Relaxed surfaces of ZrTiC (F-43m)

Miller indices refer to the conventional cell with roughly a = 9.0 Å. A slab's termination, or an adsorbate's site, needn't be the most stable one. Unless it was free, the lattice is the bulk crystal's, which may come from another functional.

A (100) slab (12 C, 12 Ti and 12 Zr atoms), relaxed in r2SCAN:
36
Lattice="6.4118 0 0 0 6.4118 0 0 0 26.4028" pbc="T T F"
C 1.658 0 7.535
C 4.754 0 7.535
Zr 0 1.511 7.601
Zr 0 4.9 7.601
Ti 3.206 1.434 7.71
Ti 3.206 4.978 7.71
Ti 1.718 0 9.722
Ti 4.694 0 9.722
C 3.206 1.529 9.788
Zr 1.652 3.206 9.809
Zr 4.76 3.206 9.809
C 3.206 4.883 9.788
Zr 3.206 1.656 12.041
Zr 3.206 4.756 12.041
C 1.541 3.206 12.101
C 4.87 3.206 12.101
Ti 0 1.752 12.172
Ti 0 4.66 12.172
Ti 1.454 3.206 14.231
Ti 4.958 3.206 14.231
C 0 1.664 14.302
C 0 4.747 14.302
Zr 1.55 0 14.362
Zr 4.861 0 14.362
C 1.677 0 16.614
C 4.735 0 16.614
Zr 0 1.554 16.594
Zr 0 4.857 16.594
Ti 3.206 1.488 16.681
Ti 3.206 4.924 16.681
Ti 1.772 0 18.693
Ti 4.64 0 18.693
Zr 1.695 3.206 18.801
Zr 4.717 3.206 18.801
C 3.206 1.548 18.867
C 3.206 4.864 18.867

A (111) slab (8 C, 8 Ti and 8 Zr atoms), relaxed in r2SCAN with the first 12 atoms held:
24
Lattice="6.4118 0 0 -3.2059 5.5528 0 0 0 24.0669" pbc="T T F"
Zr 0 0 10.039
Ti -1.461 2.859 10.04
Ti 1.461 2.859 10.04
Ti 0 5.388 10.04
C 0 3.702 11.332
Zr 0 1.907 12.735
Zr -1.555 4.599 12.735
Zr 1.555 4.599 12.735
Ti 3.206 1.851 12.89
C 3.206 0.071 14.049
C 1.664 2.741 14.049
C 4.748 2.741 14.049
Zr 1.551 0.896 7.494
Zr 4.86 0.896 7.494
Zr 3.206 3.761 7.494
Ti 0 3.702 7.731
C 0 1.9 8.81
C -1.561 4.603 8.81
C 1.561 4.603 8.81
Ti 1.762 1.017 15.245
Ti 4.65 1.017 15.245
Ti 3.206 3.518 15.245
Zr 0 3.702 15.316
C 3.206 1.851 16.316

A (311) slab (16 C, 16 Ti and 16 Zr atoms), relaxed in r2SCAN with the first 17 atoms held:
48
Lattice="6.4118 0 0 -3.2059 10.6327 0 0 0 26.5645" pbc="T T F"
Zr 1.555 0.469 11.642
Zr 4.857 0.469 11.642
Ti 0 5.628 11.642
Zr 3.206 5.771 11.56
C 0 2.007 12.282
Ti 1.461 3.426 12.887
Ti 4.951 3.426 12.887
Zr 3.206 8.758 12.968
Ti 0 8.785 13.13
C 0 4.796 13.597
C -1.542 10.131 13.701
C 1.542 10.131 13.701
Zr 0 0.937 14.294
Ti 3.206 0.795 14.376
Zr -1.555 6.268 14.376
Zr 1.555 6.268 14.376
C 0 7.807 15.016
Zr 0 7.739 7.745
Ti 3.206 7.903 7.787
C -1.649 9.209 8.238
C 1.649 9.209 8.238
Zr 0 10.566 8.838
Zr 1.685 5.307 8.889
Zr 4.727 5.307 8.889
Ti 3.206 10.442 9.006
C 3.206 6.826 9.586
Zr 3.206 2.953 10.245
Ti -1.723 8.248 10.204
Ti 1.723 8.248 10.204
Ti 0 2.961 10.433
C 1.544 4.333 10.934
C 4.867 4.333 10.934
C 3.206 9.615 10.901
Ti -1.458 9.241 15.599
Ti 1.458 9.241 15.599
Zr 0 3.889 15.714
Ti 3.206 3.852 15.731
C 1.651 5.289 16.398
C 4.761 5.289 16.398
C 0 10.517 16.411
Zr 1.689 1.397 17.026
Zr 4.723 1.397 17.026
Zr 0 6.737 17.038
Ti 3.206 6.509 17.074
C 3.206 2.866 17.716
Ti 1.8 4.301 18.218
Ti 4.612 4.301 18.218
C 3.206 5.547 18.798

A (211) slab (24 C, 24 Ti and 24 Zr atoms), relaxed in r2SCAN with the first 30 atoms held:
72
Lattice="6.4118 0 0 0 15.7056 0 0 0 27.8857" pbc="T T F"
Ti 1.461 3.33 12.045
Ti 4.951 3.33 12.045
Zr 1.651 11.105 12.155
Zr 4.761 11.105 12.155
C 1.664 15.026 12.163
C 4.748 15.026 12.163
Zr 0 0.635 12.997
C 0 4.556 12.982
Ti 3.206 0.48 13.053
Zr 3.206 8.566 13.053
C 3.206 12.509 13.053
Ti 0 8.565 13.217
Ti 1.745 13.801 13.896
Ti 4.666 13.801 13.896
Zr 1.555 5.87 14.006
Zr 4.857 5.87 14.006
C 1.542 9.791 14.014
C 4.87 9.791 14.014
Zr 3.206 11.105 14.848
C 3.206 15.026 14.833
Zr 0 3.331 14.904
C 0 7.273 14.904
Ti 0 10.95 14.904
Ti 3.206 3.33 15.068
Ti 1.461 8.565 15.747
Ti 4.951 8.565 15.747
Zr 1.651 0.635 15.857
Zr 4.761 0.635 15.857
C 1.664 4.556 15.864
C 4.748 4.556 15.864
Zr 0 8.461 7.743
Ti 3.206 8.603 7.819
Zr 1.684 5.871 8.453
Zr 4.727 5.871 8.453
C 1.646 9.82 8.482
C 4.765 9.82 8.482
Zr 0 11.059 9.302
Zr 3.206 3.305 9.363
C 3.206 7.239 9.415
Ti 3.206 10.905 9.444
Ti 0 3.345 9.589
Zr 1.542 0.606 10.296
Zr 4.869 0.606 10.296
C 1.556 4.554 10.296
C 4.856 4.554 10.296
Ti 1.724 8.535 10.255
Ti 4.688 8.535 10.255
C 0 2.007 11.2
Ti 0 5.717 11.196
Zr 3.206 5.835 11.167
C 3.206 9.768 11.17
Zr 0 13.792 11.222
Ti 3.206 13.771 11.399
Ti 3.206 5.702 16.741
Zr 0 5.897 16.735
C 3.206 2.005 16.801
C 0 9.682 16.758
Ti 0 13.705 16.769
Zr 3.206 13.748 16.754
Ti 1.764 3.329 17.567
Ti 4.647 3.329 17.567
Zr 1.517 11.063 17.623
Zr 4.894 11.063 17.623
C 1.558 15.006 17.674
C 4.854 15.006 17.674
C 3.206 4.471 18.296
Ti 0 0.368 18.55
Zr 3.206 0.591 18.575
C 0 12.389 18.557
Ti 1.406 13.71 19.297
Ti 5.006 13.71 19.297
C 0 14.839 20.085
